Relaxed crystal structures

NbOBr2 (C2), relaxed in r2SCAN:
{"group": "C2", "cell": {"a": 14.585, "b": 3.893, "c": 7.045, "beta": 105.11}, "sites": [["Nb", "4c", -0.0001, 0.041, 0.214], ["O", "4c", -0.0003, 0.5053, 0.2202], ["Br", "4c", 0.149, 0.0013, 0.081], ["Br", "4c", 0.1259, -0.0054, 0.5676]]}

NbOBr3 (C2), relaxed in r2SCAN+rVV10:
{"group": "C2", "cell": {"a": 13.334, "b": 3.886, "c": 11.544, "beta": 119.4}, "sites": [["Nb", "4c", 0.1245, 0.07, 0.1971], ["O", "4c", 0.1143, 0.528, 0.1815], ["Br", "4c", 0.1063, 0.0119, 0.9537], ["Br", "4c", 0.3325, 0.0195, 0.2918], ["Br", "4c", 0.1061, 0.0203, 0.3964]]}

NbVO2Br4 (C2), relaxed in r2SCAN+rVV10:
{"group": "C2", "cell": {"a": 13.346, "b": 3.841, "c": 7.264, "beta": 105.75}, "sites": [["Nb", "2a", 0, 0.04, 0], ["V", "2b", 0, 0.0874, 0.5], ["O", "2a", 0, 0.5153, 0], ["O", "2b", 0, 0.5084, 0.5], ["Br", "4c", 0.1418, 0.0019, 0.3313], ["Br", "4c", 0.1426, 0.0034, 0.8107]]}

NbSBr3 (C2), relaxed in r2SCAN+rVV10:
{"group": "C2", "cell": {"a": 12.075, "b": 5.228, "c": 10.648, "beta": 118.11}, "sites": [["Nb", "4c", 0.134, 0.07, 0.2054], ["S", "4c", 0.1248, 0.4782, 0.1908], ["Br", "4c", 0.1119, -0.0322, 0.9479], ["Br", "4c", 0.3572, -0.0231, 0.2999], ["Br", "4c", 0.1106, -0.0214, 0.4161]]}

TlNbSBr4 (C2), relaxed in r2SCAN:
{"group": "C2", "cell": {"a": 12.281, "b": 5.3, "c": 7.286, "beta": 111.22}, "sites": [["Nb", "2a", 0, 0.085, 0], ["S", "2a", 0, 0.4904, 0], ["Tl", "2b", 0, 0.5403, 0.5], ["Br", "4c", 0.1656, -0.0181, 0.32], ["Br", "4c", 0.139, -0.005, 0.8198]]}

TlNbSeBr4 (C2), relaxed in r2SCAN:
{"group": "C2", "cell": {"a": 12.09, "b": 5.875, "c": 7.143, "beta": 115.59}, "sites": [["Nb", "2a", 0, 0.08, 0], ["Se", "2a", 0, 0.4689, 0], ["Tl", "2b", 0, 0.521, 0.5], ["Br", "4c", 0.1857, -0.0312, 0.3254], ["Br", "4c", 0.1253, -0.0077, 0.8006]]}

CsNbSeBr4 (C2), relaxed in r2SCAN:
{"group": "C2", "cell": {"a": 12.273, "b": 5.808, "c": 7.582, "beta": 112.48}, "sites": [["Nb", "2a", 0, 0.08, 0], ["Se", "2a", 0, 0.4719, 0], ["Cs", "2b", 0, 0.4936, 0.5], ["Br", "4c", 0.1613, -0.018, 0.322], ["Br", "4c", 0.1455, -0.0149, 0.8477]]}

CsNbTeBr4 (Imm2), relaxed in r2SCAN:
{"group": "Imm2", "cell": {"a": 7.801, "b": 10.36, "c": 6.722}, "sites": [["Cs", "2a", 0, 0, 0], ["Nb", "2b", 0, 0.5, 0.0016], ["Te", "2b", 0, 0.5, 0.3741], ["Br", "8e", 0.2238, 0.3335, 0.909]]}

NbOBr2 (Cm), relaxed in r2SCAN+rVV10:
{"group": "Cm", "cell": {"a": 5.193, "b": 13.504, "c": 5.182, "beta": 95.5}, "sites": [["Nb", "2a", 0, 0, 0], ["Nb", "2a", 0.4337, 0, 0.4338], ["O", "2a", 0.2077, 0, 0.7355], ["O", "2a", 0.6981, 0, 0.226], ["Br", "4b", 0.197, 0.1534, 0.2366], ["Br", "4b", 0.2009, 0.364, 0.733]]}

KNbSeBr4 (C2), relaxed in r2SCAN+rVV10:
{"group": "C2", "cell": {"a": 11.865, "b": 5.662, "c": 7.155, "beta": 114.97}, "sites": [["Nb", "2a", 0, 0.08, 0], ["Se", "2a", 0, 0.4827, 0], ["K", "2b", 0, 0.4972, 0.5], ["Br", "4c", 0.1861, -0.0253, 0.3282], ["Br", "4c", 0.1314, -0.0118, 0.8061]]}
